Relaxed structures from a DFT study of an O vacancy near the interface of amorphous ZrO2 on amorphous Al2O3

They can include metastable forms and reference structures, such as a clean host or a free molecule. Learned potentials proposed many of the starting structures, and made any amorphous part.

A periodic cell (Al104O315Zr80, charge +1, net moment 1 μB), relaxed in HSE06:
499
Lattice="11 11 0 -11 11 0 0 0 23.5601" pbc="T T T"
Al 1.246 12.554 0.002
Al 3.217 7.15 0.108
Al 3.241 18.148 0.111
O 0.68 4.513 0.154
Zr -0.02 6.547 0.195
O 0.676 15.513 0.193
Zr -0.022 17.559 0.175
O 7.12 7.297 0.421
Zr 1.051 9.469 0.414
Zr 4.61 13.222 0.447
Zr -6.4 13.252 0.428
Zr 1.065 20.477 0.406
O -1.412 3.083 0.526
O 3.699 5.428 0.547
O -3.945 7.233 0.512
O 2.251 11.148 0.605
O -8.737 11.155 0.586
O -1.424 14.074 0.587
O 3.701 16.431 0.58
Zr -2.91 12.776 0.836
Zr 8.11 12.778 0.8
O -0.953 8.269 1.086
Zr -3.01 8.892 1.071
Zr 8.022 8.939 1.064
Zr -6.559 9.992 1.056
Zr 4.45 9.973 1.069
O -0.933 19.288 1.057
O 1.632 7.556 1.263
O 1.613 18.565 1.282
O -6.664 7.771 1.448
O 4.34 7.771 1.427
O -2.459 10.92 1.413
O 8.582 10.942 1.379
O -3.617 4.974 1.598
O -3.623 16.028 1.585
O 0.84 1.955 1.673
O 6.288 9.83 1.744
O 0.851 12.964 1.724
O -4.731 9.805 1.755
Zr -5.689 5.782 1.913
Zr 5.293 5.765 1.9
O 4.328 12.04 1.997
O -6.69 12.067 1.989
O 4.968 14.648 2.007
O -6.04 14.662 2.008
O -0.817 5.838 2.117
O -0.824 16.854 2.105
Zr -0.019 3.809 2.174
Zr -0.015 14.829 2.212
O 0.712 9.809 2.405
O 0.707 20.836 2.386
O 6.925 12.606 2.524
O -4.075 12.603 2.587
O 3.281 9.85 2.711
O -7.727 9.857 2.699
Zr -8.944 11.597 2.767
Zr 2.059 11.585 2.793
O 1.572 4.322 3.114
Zr -0.398 8.068 3.087
O -2.546 8.936 3.123
O 8.468 8.956 3.112
O 1.572 15.348 3.149
Zr -0.392 19.076 3.069
Zr 2.947 7.919 3.275
Zr 2.948 18.917 3.265
Zr -2.742 5.333 3.392
O 3.897 6.126 3.378
O -4.366 6.689 3.386
O 6.62 6.71 3.369
Zr -3.602 10.772 3.443
Zr -2.753 16.35 3.394
O 3.906 17.123 3.392
Zr 7.394 10.807 3.463
O -1.532 3.601 3.571
Zr -5.837 13.375 3.599
Zr 5.186 13.365 3.592
O -1.541 14.617 3.591
O 1.219 7.093 3.912
O 1.21 18.114 3.934
O -7.714 12.579 4.121
O 3.296 12.568 4.126
O -1.962 11.715 4.205
O 9.072 11.733 4.16
O -4.077 14.923 4.206
O 6.937 14.914 4.221
O -1.635 6.949 4.397
O -1.632 17.959 4.379
O -4.941 9.577 4.475
O 6.045 9.568 4.457
O -10.027 11.739 4.47
O 0.977 11.725 4.489
Zr 2.66 4.963 4.626
O -6.598 14.902 4.706
O 4.427 14.877 4.728
Zr 2.698 15.955 4.656
Zr -3.55 7.945 4.885
Zr 7.449 7.961 4.856
O -0.125 8.961 4.981
O 6.529 12.388 5.035
Zr -2.667 13.497 5.014
Zr 8.351 13.492 5.008
O -0.139 19.966 4.973
O -7.539 8.391 5.137
O -4.536 12.456 5.14
O 3.453 8.389 5.155
Zr -0.614 10.836 5.534
Zr 10.384 10.841 5.514
O 8.446 9.7 5.633
O 1.816 3.387 5.672
O -3.496 5.982 5.726
O -2.529 9.647 5.667
O 1.833 14.374 5.684
O -3.486 16.984 5.683
Zr -8.674 12.394 5.971
Zr 2.345 12.388 5.988
Zr 5.846 15.727 6.02
Zr -5.164 15.751 5.986
Zr -0.067 18.145 6.048
Zr -0.094 7.151 6.077
O 1.613 5.926 6.157
Zr -6.226 9.449 6.157
Zr 4.784 9.451 6.157
O 1.627 16.915 6.167
O -1.002 1.916 6.273
O -0.776 5.176 6.306
O -6.863 11.414 6.31
O 4.162 11.418 6.319
O -0.992 12.925 6.274
O -0.767 16.176 6.302
O 4.168 5.898 6.46
O 4.169 16.878 6.472
O 6.513 8.328 6.643
O -3.26 3.475 6.685
O -4.5 8.326 6.662
O -3.256 14.487 6.679
O -9.721 10.861 6.77
O 1.288 10.863 6.786
Zr 0.762 4.136 7.234
O 4.907 14.235 7.23
O -6.094 14.264 7.195
Zr 0.758 15.117 7.234
O 1.117 8.093 7.445
O 1.117 19.083 7.442
Zr -2.484 5.248 7.525
Zr -5.256 12.413 7.451
Zr -2.481 16.257 7.506
O -1.593 7.305 7.646
Zr -3.192 9.712 7.579
Zr 7.817 9.715 7.56
O -1.077 10.463 7.59
O 9.917 10.461 7.571
O -3.223 11.815 7.649
Zr 5.724 12.389 7.558
O -1.594 18.302 7.627
Zr 2.893 6.908 7.663
O 7.764 11.816 7.685
Zr 2.888 17.89 7.691
O 1.582 2.316 7.922
O 5.824 10.331 7.95
O -5.179 10.361 7.926
O 1.6 13.312 7.941
O -4.549 5.257 8.002
O -7.219 8.726 7.965
O 3.776 8.734 7.971
O -4.547 16.296 7.96
Zr -1.437 1.605 8.258
Zr -1.438 12.603 8.254
O -0.961 3.724 8.414
O -0.962 14.71 8.419
Zr 0.745 20.878 8.444
O 1.58 5.463 8.538
Zr 0.752 9.873 8.453
O 1.58 16.429 8.547
O -6.98 12.009 8.907
O 3.997 11.981 8.916
Zr -5.86 15.231 9.027
Zr 5.128 15.198 9.067
O -4.812 13.422 9.223
O 6.16 13.39 9.295
O 4.114 17.036 9.443
O 0 0.716 9.519
O -2.358 5.587 9.547
O 4.128 6.061 9.45
O 8.398 9.246 9.452
O -2.618 9.262 9.481
Zr -6.672 10.044 9.537
O 0.017 11.729 9.526
O -2.358 16.568 9.535
Zr 4.324 10.03 9.567
O 3.255 3.644 9.74
O -8.791 10.426 9.789
O 2.202 10.406 9.825
Zr -8.711 12.785 9.776
Zr 2.27 12.777 9.81
O 3.244 14.62 9.813
Zr -1.519 7.447 9.911
Zr -1.497 18.428 9.873
O 0.077 8.705 10.034
O 0.083 19.704 10.032
O -2.014 2.191 10.121
O -2.041 13.166 10.117
O -5.221 8.523 10.164
O 5.789 8.506 10.186
O 2.323 7.402 10.305
O 2.309 18.395 10.269
Zr 2.196 5.334 10.469
Zr 2.153 16.325 10.493
O 0.875 3.754 10.647
Zr -1.343 4.071 10.602
Zr -1.372 15.045 10.605
O -5.152 10.96 10.693
O 5.843 10.955 10.704
O 0.852 14.708 10.655
O -0.342 6.084 11.095
Zr -6.514 7.28 11.066
Zr 4.5 7.276 11.105
Zr 7.322 9.621 11.144
Zr -5.362 12.896 11.103
O -5.383 15.043 11.066
O 5.622 15.03 11.103
O -0.322 17.049 11.074
Zr -3.702 9.618 11.186
Zr 5.625 12.882 11.221
O -7.336 9.116 11.442
Zr -0.789 0.879 11.468
Zr 1.574 8.945 11.55
O 3.683 9.115 11.475
Zr -0.785 11.847 11.461
O -7.273 12.636 11.456
O 3.716 12.56 11.512
O -2.512 18.822 11.538
Zr 1.567 19.941 11.55
O -2.526 7.865 11.593
O 1.32 1.465 11.733
O 1.302 12.431 11.773
O -2.74 11.323 11.941
O 8.241 11.354 11.902
O -2.704 4.474 12.099
O -4.799 6.596 12.15
O -2.736 15.46 12.131
O -0.781 2.765 12.247
Al -4.412 4.876 12.231
O 3.279 5.907 12.21
O 6.197 6.546 12.203
O -0.818 13.727 12.244
O 3.262 16.933 12.19
O -0.038 10.095 12.293
Al -4.457 15.815 12.282
O -0.017 21.124 12.281
Al 0.92 3.198 12.367
Al 0.883 14.175 12.386
Al -0.191 17.26 12.849
Al -0.19 6.296 12.86
Al -8.244 12.24 12.909
O -4.494 13.107 12.925
O 1.173 7.466 13.02
Al 2.736 12.211 12.968
O 6.424 13.04 13.037
O 1.152 18.452 13.006
Al -3.43 7.356 13.113
O 7.059 9.064 13.095
Al -3.382 18.314 13.062
O 0.72 4.805 13.23
O -4.019 9.106 13.157
O 0.698 15.774 13.231
O 2.104 10.433 13.423
O -8.882 10.522 13.421
Al -2.85 12.342 13.513
Al 8.102 12.347 13.501
O 2.224 2.899 13.567
O 2.188 13.864 13.585
O -1.852 6.332 13.678
O -1.856 17.297 13.668
Al 2.76 6.579 13.808
O -6.726 11.648 13.804
O 9.848 11.778 13.816
Al 2.769 17.597 13.802
O -1.132 11.761 13.856
O -4.291 4.749 13.984
O 4.175 11.638 13.978
O -4.356 15.607 14.049
Al -2.534 4.58 14.099
O 3.611 8.152 14.134
Al 0.315 10.637 14.062
Al -10.665 10.7 14.052
Al -2.564 15.545 14.115
O -7.495 8.236 14.169
O -2.341 2.844 14.423
Al 3.546 9.949 14.41
Al -7.424 10.054 14.438
Al -5.347 12.527 14.385
O -2.308 13.823 14.458
Al 5.616 12.442 14.642
O 4.434 16.97 14.583
O 4.4 5.839 14.684
Al 6.982 9.646 14.739
O 7.13 11.401 14.686
O -3.947 11.459 14.71
Al -4.138 9.683 14.83
Al 1.517 4.1 14.854
O 6.837 7.321 14.865
O -4.223 7.358 14.908
Al 1.574 15.014 14.895
O 0.838 1.215 15.11
Al -0.785 2.134 15.077
Al -0.741 13.092 15.12
Al 4.982 7.489 15.154
Al -6.11 7.608 15.179
O 0.89 12.088 15.155
Al 5.474 15.755 15.21
O 1.951 5.856 15.276
O 5.298 9.491 15.308
Al -5.581 15.586 15.304
O 2.042 16.75 15.257
O -5.816 9.507 15.436
O -0.217 9.614 15.4
O 5.217 14.03 15.383
O -0.172 20.657 15.393
O -0.184 3.854 15.497
O -0.122 14.786 15.526
O -5.773 13.789 15.567
O -2.785 9.177 15.846
O 8.271 9.155 15.826
O -2.574 5.239 15.961
O -7.91 10.853 15.962
O -2.543 16.199 15.978
Al -2.811 7.316 16.093
O 3.069 10.524 16.09
Al -2.774 18.298 16.084
O 2.376 3.218 16.187
Al -8.827 12.367 16.235
O 2.41 14.015 16.218
Al 2.238 12.163 16.278
O -1.038 7.098 16.415
O -1.002 18.074 16.377
Al 9.332 10.425 16.517
O -1.391 12.203 16.507
O 9.603 12.221 16.478
Al -0.785 5.205 16.613
Al -1.697 10.411 16.552
O 5.347 11.953 16.607
Al -0.732 16.177 16.607
Al 0.035 8.469 16.706
Al 0.062 19.46 16.677
O -6.721 7.319 16.838
O 4.436 7.478 16.825
Al 4.71 10.358 16.787
Al 2.19 6.271 17.02
O -5.144 15.891 17.047
O 5.837 15.86 17.04
Al 2.325 17.243 16.989
Al 5.515 13.626 17.114
Al -6.684 10.338 17.209
Al -5.524 13.412 17.347
O 1.63 18.914 17.336
O 1.62 7.976 17.391
Al -3.363 4.689 17.496
O -3.771 13.839 17.509
O 7.258 13.875 17.461
Al -3.369 15.626 17.479
O 0.748 16.514 17.509
O 0.67 5.533 17.563
O -5.707 11.738 17.557
O -3.686 7.129 17.668
Al -2.534 12.631 17.743
Al 8.478 12.661 17.722
O -3.643 18.222 17.669
O -0.651 9.724 17.831
O -3.005 10.954 17.819
O 7.974 10.983 17.799
O -0.661 20.712 17.806
O -8.551 12.563 17.945
Al 2.513 3.408 17.977
Al -5.433 7.601 17.994
Al 5.646 7.751 18.019
O 2.592 12.314 17.994
Al 2.607 14.276 17.968
O -1.461 4.403 18.119
O 3.172 5.235 18.069
O -1.365 15.359 18.129
O 3.196 16.105 18.066
O -5.51 9.325 18.181
O 5.511 9.56 18.163
O -8.071 10.082 18.398
O 4.437 14.078 18.495
Al 4.887 5.042 18.606
O -6.631 14.209 18.565
Al 4.889 15.93 18.642
Al -4.178 10.246 18.889
Al 2.098 19.656 18.882
Al 1.996 8.748 18.952
Al 6.968 10.224 18.975
O 1.131 3.571 19.144
O 1.199 14.487 19.061
O -3.465 5.094 19.248
Al 0.086 5.058 19.235
Al 0.207 15.995 19.15
O -3.385 16.088 19.208
O -1.93 2.067 19.3
O 5.326 6.654 19.339
O -1.949 13.041 19.319
O -5.732 6.556 19.351
Al -0.329 21.379 19.419
Al -3.067 6.946 19.462
Al -0.408 10.409 19.455
Al -8.361 11.519 19.452
Al -3.037 17.912 19.455
Al 2.505 11.54 19.597
O -1.339 6.822 19.683
O -3.413 8.836 19.69
O 7.579 8.787 19.724
O -1.32 17.822 19.697
Al -2.245 3.84 19.771
O -10.184 11.646 19.759
O 0.703 11.719 19.789
Al -2.174 14.821 19.764
O 0.63 19.965 19.835
O 0.543 9.002 19.927
O 2.986 7.954 20.138
O 1.058 6.257 20.182
O 1.09 17.204 20.167
O 2.993 18.921 20.184
O -4.37 11.428 20.282
O 6.647 11.44 20.261
Al 0.966 2.329 20.398
Al 0.818 13.432 20.449
O 5.22 15.409 20.45
O -5.7 15.475 20.413
O 9.383 10.776 20.533
O -8.28 13.024 20.46
Al -0.094 7.528 20.649
O 3.695 10.607 20.629
O -1.656 10.787 20.601
O 2.608 13.036 20.554
Al -7.056 14.246 20.57
Al -0.035 18.52 20.599
O -0.801 4.217 20.745
Al -2.813 12.283 20.729
Al 8.218 12.295 20.701
Al 3.856 14.22 20.694
O -0.644 15.041 20.716
O -7.318 10.64 20.765
Al 2.628 6.321 21.008
O 7.757 14.036 21.025
Al 2.639 17.317 21.045
O -3.178 14.076 21.07
Al -5.353 6.069 21.175
Al 5.657 6.083 21.18
O -3.81 6.955 21.174
O -3.77 17.909 21.186
O 2.941 4.546 21.342
Al -3.826 8.694 21.401
Al 3.91 8.843 21.393
Al -7.103 8.887 21.401
Al -5.793 11.288 21.448
Al 5.209 11.269 21.42
O 2.889 15.534 21.41
Al 7.189 8.638 21.454
O 5.602 9.365 21.64
O 4.991 13.2 21.596
O -5.971 13.256 21.593
O -5.406 9.369 21.698
Al 6.315 14.435 21.841
O -6.74 6.942 21.945
O 4.258 6.971 21.906
Al -4.648 14.465 21.863
O 0.416 2.418 22.106
O 0.395 13.382 22.205
O -0.029 8.023 22.344
Al 9.476 10.63 22.296
O -0.01 19.025 22.301
Al -1.568 10.625 22.354
O -2.613 12.024 22.505
O 8.441 12.031 22.46
Al -0.702 3.85 22.568
O -4.671 5.047 22.57
O -2.688 9.285 22.611
O 8.341 9.316 22.586
Al -0.701 14.814 22.626
O -4.7 16.07 22.605
O 1.898 6.355 22.663
O 1.891 17.361 22.695
O -1.632 16.444 22.918
O -1.643 5.485 22.959
O 3.063 8.937 23.038
O 0.017 21.933 23.044
Al 2.445 4.558 23.114
O -7.934 8.931 23.066
O -0.028 10.907 23.101
O 4.975 11.315 23.191
O -5.976 11.36 23.223
Al 2.437 15.561 23.181
O 2.732 2.788 23.439
Al 1.236 1.549 23.501
Al -3.318 5.686 23.522
O -4.459 13.699 23.518
O 6.531 13.662 23.482
O 2.744 13.789 23.483
Al -3.306 16.713 23.499

A periodic cell (Al104O315Zr80), relaxed in HSE06:
499
Lattice="11 11 0 -11 11 0 0 0 23.5601" pbc="T T T"
O 0.695 4.508 0.15
Al 3.258 7.142 0.097
Al 3.265 18.129 0.091
Zr 0.006 6.55 0.171
O 0.692 15.507 0.174
Zr 0.001 17.551 0.175
O 7.124 7.298 0.434
Zr 1.083 9.464 0.399
Zr -6.389 13.24 0.426
Zr 4.622 13.229 0.442
Zr 1.087 20.463 0.394
O -1.399 3.078 0.528
O -3.904 7.246 0.492
O -1.402 14.072 0.538
O 3.718 5.417 0.556
O -8.719 11.147 0.581
O 2.272 11.146 0.593
O 3.72 16.407 0.562
Zr -2.889 12.783 0.817
Zr 8.116 12.78 0.804
Zr -6.54 9.978 1.044
O -0.926 8.271 1.071
Zr -2.972 8.893 1.055
Zr 8.037 8.934 1.072
Zr 4.47 9.97 1.063
O -0.914 19.279 1.062
O 1.639 7.556 1.273
O 1.643 18.553 1.271
O -6.643 7.752 1.435
O 4.36 7.758 1.437
O -2.447 10.93 1.423
O 8.582 10.941 1.395
O -3.602 4.984 1.593
O -3.603 16.026 1.583
O 0.856 1.949 1.675
O -4.71 9.793 1.737
O 0.853 12.953 1.698
O 6.3 9.813 1.763
Zr -5.682 5.766 1.911
Zr 5.311 5.758 1.9
O -6.668 12.057 1.989
O 4.321 12.05 2.001
O 4.98 14.65 2.016
O -6.024 14.654 2.008
O -0.797 5.843 2.114
O -0.799 16.848 2.11
Zr -0.007 3.811 2.167
Zr -0.004 14.817 2.186
O 0.733 9.809 2.392
O 0.734 20.818 2.385
O 6.927 12.605 2.531
O -4.051 12.613 2.593
O -7.703 9.848 2.687
O 3.3 9.848 2.704
Zr -8.931 11.585 2.763
Zr 2.071 11.581 2.776
O 1.583 4.316 3.115
Zr -0.366 8.05 3.072
O -2.524 8.933 3.113
O 8.488 8.954 3.119
O 1.578 15.33 3.142
Zr -0.379 19.07 3.071
Zr 2.96 18.91 3.247
Zr 2.969 7.913 3.263
Zr -2.729 5.337 3.386
O 3.917 6.119 3.384
O -4.355 6.688 3.384
O 6.643 6.709 3.37
Zr -3.587 10.769 3.404
Zr -2.733 16.347 3.388
O 3.913 17.115 3.386
Zr 7.402 10.805 3.459
O -1.523 3.601 3.563
Zr -5.83 13.374 3.6
Zr 5.185 13.361 3.597
O -1.536 14.598 3.566
O 1.246 7.075 3.909
O 1.227 18.107 3.927
O -7.708 12.575 4.117
O 3.294 12.572 4.126
O -1.97 11.696 4.227
O 9.076 11.735 4.166
O -4.063 14.933 4.206
O 6.95 14.924 4.223
O -1.619 6.946 4.391
O -1.619 17.955 4.383
O -4.913 9.595 4.473
O 6.058 9.57 4.463
O -10.019 11.729 4.467
O 0.982 11.719 4.481
Zr 2.664 4.97 4.625
Zr 2.695 15.953 4.647
O -6.591 14.901 4.705
O 4.432 14.881 4.73
Zr -3.536 7.948 4.882
Zr 7.462 7.959 4.86
O -0.095 8.953 4.966
O 6.53 12.398 5.045
Zr -2.664 13.494 5.011
Zr 8.355 13.497 5.007
O -0.125 19.965 4.975
O -7.52 8.398 5.117
O 3.467 8.388 5.147
O -4.548 12.487 5.163
Zr -0.601 10.821 5.534
Zr 10.388 10.841 5.517
O 8.459 9.696 5.641
O 1.825 3.39 5.676
O -3.489 5.991 5.736
O -2.488 9.603 5.687
O 1.838 14.377 5.685
O -3.48 16.99 5.694
Zr -8.673 12.394 5.967
Zr 2.343 12.386 5.979
Zr -5.157 15.749 5.984
Zr 5.851 15.732 6.022
Zr -0.091 7.15 6.079
Zr -6.218 9.453 6.149
Zr -0.062 18.149 6.056
O 1.615 5.926 6.162
Zr 4.79 9.451 6.155
O 1.634 16.918 6.166
O -0.997 1.918 6.276
O -0.772 5.174 6.305
O -6.864 11.415 6.311
O 4.165 11.417 6.309
O -0.983 12.928 6.269
O -0.761 16.18 6.3
O 4.173 5.898 6.466
O 4.178 16.887 6.476
O 6.52 8.33 6.647
O -3.254 3.478 6.686
O -4.499 8.334 6.656
O -3.246 14.492 6.676
O -9.723 10.867 6.774
O 1.29 10.86 6.785
Zr 0.765 4.137 7.237
O 4.912 14.239 7.232
O -6.095 14.269 7.196
Zr 0.763 15.123 7.234
O 1.121 8.095 7.446
Zr -5.25 12.421 7.443
O 1.126 19.089 7.444
Zr -2.479 5.249 7.529
Zr -2.476 16.261 7.507
Zr -3.187 9.716 7.58
Zr 7.818 9.72 7.566
O -1.07 10.467 7.593
O 9.917 10.465 7.577
O -3.215 11.818 7.641
Zr 5.722 12.391 7.557
O -1.584 18.307 7.632
Zr 2.897 6.908 7.667
O -1.578 7.295 7.656
O 7.765 11.821 7.69
Zr 2.896 17.893 7.692
O 1.58 2.317 7.926
O 5.824 10.334 7.949
O -5.175 10.369 7.924
O 1.589 13.315 7.937
O -4.546 5.255 8.007
O -7.213 8.73 7.958
O 3.778 8.735 7.97
O -4.543 16.295 7.961
Zr -1.428 12.61 8.248
Zr -1.436 1.61 8.262
O -0.96 3.728 8.419
O -0.962 14.722 8.415
Zr 0.742 20.881 8.448
O 1.582 5.464 8.543
Zr 0.753 9.872 8.458
O 1.582 16.439 8.548
O -6.979 12.017 8.913
O 3.985 11.978 8.897
Zr -5.86 15.237 9.025
Zr 5.131 15.196 9.074
O -4.81 13.428 9.219
O 6.15 13.386 9.304
O -0.006 0.72 9.527
O 4.127 6.065 9.454
O -2.621 9.259 9.479
O 8.389 9.254 9.462
Zr -6.673 10.051 9.532
O 0.018 11.733 9.525
O -2.362 16.579 9.537
O 4.118 17.039 9.451
O -2.364 5.588 9.554
Zr 4.321 10.032 9.566
O 3.256 3.645 9.747
O -8.793 10.433 9.786
O 2.201 10.409 9.825
Zr -8.716 12.789 9.782
Zr 2.27 12.776 9.8
O 3.24 14.626 9.804
Zr -1.52 7.447 9.916
Zr -1.506 18.438 9.886
O 0.075 8.704 10.036
O 0.08 19.708 10.035
O -2.019 2.195 10.125
O -2.033 13.177 10.112
O -5.223 8.526 10.164
O 5.785 8.51 10.19
O 2.321 7.404 10.313
O 2.313 18.401 10.274
Zr 2.196 5.336 10.477
Zr 2.159 16.332 10.493
Zr -1.352 4.075 10.612
O 0.845 14.729 10.649
Zr -1.374 15.057 10.607
O 0.873 3.757 10.65
O -5.159 10.963 10.694
O 5.836 10.96 10.701
O -0.351 6.085 11.102
Zr -6.518 7.29 11.075
Zr 4.493 7.283 11.113
Zr -5.375 12.901 11.097
O 5.616 15.027 11.114
O -5.382 15.051 11.063
O -0.336 17.065 11.08
Zr -3.705 9.623 11.186
Zr 7.31 9.628 11.159
Zr 5.632 12.883 11.242
O -7.337 9.127 11.441
Zr -0.801 0.887 11.478
O 3.68 9.122 11.473
Zr -0.793 11.859 11.46
O -7.283 12.635 11.462
O 3.716 12.566 11.495
O -2.531 7.87 11.596
Zr 1.569 8.951 11.562
O -2.521 18.841 11.555
Zr 1.564 19.95 11.556
O 1.311 1.467 11.739
O 1.3 12.444 11.76
O -2.754 11.336 11.925
O 8.225 11.364 11.913
O -2.717 4.473 12.107
O -2.736 15.469 12.128
Al -4.425 4.877 12.248
O 3.275 5.91 12.216
O -4.805 6.598 12.161
O 6.194 6.558 12.203
O -0.816 13.738 12.246
O 3.262 16.94 12.198
O -0.786 2.772 12.254
O -0.049 10.106 12.285
Al -4.456 15.826 12.278
O -0.026 21.128 12.282
Al 0.916 3.204 12.372
Al 0.886 14.185 12.375
Al -0.196 6.298 12.869
Al -8.254 12.242 12.916
O -4.514 13.114 12.92
Al -0.199 17.276 12.853
O 1.163 7.471 13.022
Al 2.733 12.222 12.953
O 1.149 18.465 13.006
Al -3.433 7.362 13.118
O 7.033 9.082 13.114
O 6.415 13.036 13.063
Al -3.397 18.333 13.078
O 0.719 4.81 13.232
O -4.026 9.113 13.155
O 0.697 15.788 13.221
O 2.098 10.441 13.394
O -8.886 10.512 13.414
Al -2.871 12.347 13.504
Al 8.087 12.34 13.526
O 2.22 2.903 13.568
O 2.2 13.887 13.561
O -1.861 6.331 13.679
O -1.865 17.311 13.671
Al 2.758 6.581 13.821
O -6.743 11.658 13.82
O -1.158 11.76 13.844
O 9.84 11.778 13.82
Al 2.771 17.604 13.811
O 4.177 11.643 13.949
O -4.308 4.737 13.999
O -4.358 15.63 14.044
Al -2.547 4.579 14.114
O 3.595 8.163 14.13
Al 0.306 10.65 14.056
Al -10.671 10.698 14.056
Al -2.569 15.559 14.12
O -7.479 8.234 14.162
O -2.346 2.842 14.433
Al 3.538 9.966 14.404
Al -7.429 10.051 14.44
Al -5.362 12.54 14.39
O -2.33 13.83 14.445
O 4.421 16.959 14.61
O 4.399 5.861 14.688
O 7.116 11.396 14.717
O -3.961 11.47 14.701
Al 5.597 12.421 14.673
Al 6.943 9.637 14.779
Al -4.142 9.695 14.829
Al 1.518 4.1 14.862
O 6.823 7.345 14.879
O -4.219 7.359 14.908
Al 1.552 15.04 14.871
O 0.838 1.211 15.106
Al -0.785 2.135 15.08
O 0.872 12.133 15.101
Al -0.762 13.107 15.098
Al 4.96 7.517 15.172
Al -6.101 7.604 15.188
Al 5.463 15.739 15.236
O 1.951 5.849 15.285
O 5.251 9.498 15.348
Al -5.577 15.612 15.306
O 2.008 16.78 15.257
O -5.816 9.516 15.436
O -0.21 9.63 15.401
O 5.216 14.009 15.424
O -0.177 20.653 15.394
O -0.184 3.852 15.495
O -0.151 14.81 15.501
O -5.776 13.82 15.553
O -2.784 9.187 15.832
O 8.264 9.156 15.838
O -2.574 5.234 15.962
O 3.009 10.572 16.03
O -7.934 10.826 15.965
O -2.56 16.216 15.973
Al -2.801 7.327 16.094
Al -2.778 18.299 16.094
O 2.374 3.205 16.188
Al 2.21 12.21 16.241
Al -8.827 12.354 16.239
O 2.383 14.077 16.19
O -1.03 7.101 16.405
O -1.002 18.074 16.381
Al -1.692 10.418 16.543
Al 9.324 10.424 16.528
O -1.39 12.215 16.494
O 9.601 12.22 16.48
Al -0.786 5.204 16.617
O 5.294 11.91 16.647
Al -0.748 16.177 16.613
Al 0.054 8.476 16.717
Al 0.059 19.461 16.681
O -6.689 7.354 16.849
O 4.434 7.477 16.845
Al 4.58 10.327 16.878
Al 2.175 6.282 17.041
O 5.849 15.883 17.046
Al 2.277 17.224 17
O -5.143 15.896 17.053
Al -6.67 10.33 17.197
Al 5.493 13.573 17.15
Al -5.525 13.432 17.332
O 1.625 18.904 17.341
O 1.629 7.971 17.381
Al -3.36 4.67 17.497
O -5.735 11.761 17.488
O -3.773 13.845 17.505
O 7.237 13.855 17.479
Al -3.361 15.632 17.491
O 0.723 16.492 17.537
O 0.663 5.52 17.573
O -3.662 7.149 17.676
Al -2.526 12.644 17.74
Al 8.481 12.66 17.729
O -3.635 18.217 17.684
O -0.678 9.714 17.822
O -3.009 10.969 17.805
O 7.99 10.98 17.816
O -0.653 20.713 17.81
O 2.549 12.405 17.939
O -8.553 12.557 17.948
Al 2.511 3.407 17.977
Al -5.405 7.618 18.003
Al 5.652 7.745 18.033
Al 2.569 14.286 17.963
O -1.47 4.37 18.105
O 3.17 5.227 18.066
O -1.408 15.355 18.111
O 3.191 16.115 18.061
O -5.478 9.347 18.194
O 5.55 9.538 18.171
O -8.051 10.074 18.398
O 4.432 14.096 18.514
Al 4.884 5.043 18.61
O -6.63 14.208 18.571
Al 4.891 15.945 18.631
Al 2.138 8.895 18.892
Al -4.125 10.227 18.904
Al 2.116 19.65 18.88
Al 6.98 10.212 18.987
O 1.13 3.561 19.145
O 1.185 14.5 19.109
O -3.446 5.095 19.247
Al 0.086 5.057 19.249
Al 0.172 15.997 19.2
O -3.395 16.098 19.222
O -1.924 2.056 19.307
O -1.948 13.056 19.316
O -5.721 6.563 19.351
O 5.329 6.646 19.354
Al -0.357 10.378 19.439
Al -0.318 21.377 19.423
Al -3.023 6.935 19.458
Al 2.574 11.391 19.459
Al -8.349 11.514 19.451
Al -3.021 17.915 19.467
O -1.296 6.78 19.676
O -3.362 8.827 19.699
O -1.299 17.845 19.688
Al -2.24 3.828 19.77
O 7.599 8.783 19.75
O -10.172 11.64 19.764
O 0.742 11.686 19.755
Al -2.197 14.827 19.773
O 0.653 19.97 19.837
O 0.584 8.971 19.873
O 1.073 6.203 20.219
O 2.985 7.951 20.158
O 1.106 17.212 20.166
O 3.014 18.911 20.177
O -4.347 11.418 20.28
O 6.665 11.427 20.279
Al 0.974 2.324 20.399
Al 0.958 13.321 20.415
O 5.257 15.407 20.44
O -5.686 15.464 20.423
O 9.402 10.774 20.545
O -8.272 13.016 20.463
O 2.707 12.951 20.457
Al -0.031 7.528 20.61
O -1.62 10.79 20.577
Al -7.048 14.241 20.57
Al 3.904 14.181 20.63
Al -0.011 18.527 20.604
O -0.798 4.192 20.747
O 3.749 10.602 20.735
Al -2.788 12.279 20.721
Al 8.228 12.288 20.71
O -0.726 15.173 20.729
O -7.298 10.632 20.763
Al 2.649 6.333 21.005
O 7.767 14.029 21.032
Al 2.664 17.295 21.025
O -3.184 14.059 21.074
Al -5.327 6.064 21.162
Al 5.67 6.079 21.185
O -3.78 6.946 21.167
O -3.748 17.896 21.203
O 2.964 4.544 21.35
Al -3.794 8.682 21.405
Al -7.079 8.875 21.391
Al 3.927 8.859 21.392
Al -5.773 11.281 21.442
O 2.918 15.5 21.373
Al 7.211 8.625 21.48
Al 5.243 11.261 21.459
O -5.966 13.244 21.594
O 5.015 13.207 21.621
O 5.637 9.343 21.714
O -5.38 9.357 21.691
Al 6.328 14.443 21.847
O -6.718 6.931 21.936
O 4.281 6.965 21.927
Al -4.649 14.463 21.86
O 0.429 2.41 22.11
O 0.434 13.407 22.138
O 0.008 8.027 22.325
Al -1.525 10.625 22.323
Al 9.495 10.628 22.304
O 0.033 19.033 22.31
O -2.584 12.013 22.498
O 8.45 12.023 22.472
Al -0.688 3.843 22.566
O -4.654 5.056 22.571
O -2.649 9.291 22.6
O 8.379 9.302 22.6
Al -0.685 14.835 22.574
O -4.689 16.063 22.615
O 1.925 6.353 22.676
O 1.917 17.338 22.677
O -1.616 16.473 22.943
O -1.622 5.481 22.957
Al 2.464 4.556 23.113
O -7.911 8.92 23.057
O 3.087 8.93 23.064
O 0.007 10.931 23.09
Al 2.456 15.54 23.145
O 0.032 21.932 23.059
O -5.959 11.349 23.218
O 5.057 11.333 23.236
O 2.744 2.783 23.444
Al 1.25 1.542 23.503
Al -3.296 5.69 23.515
Al 1.244 12.54 23.528
O -4.45 13.688 23.516
O 6.551 13.688 23.5
O 2.75 13.772 23.468
Al -3.296 16.722 23.495
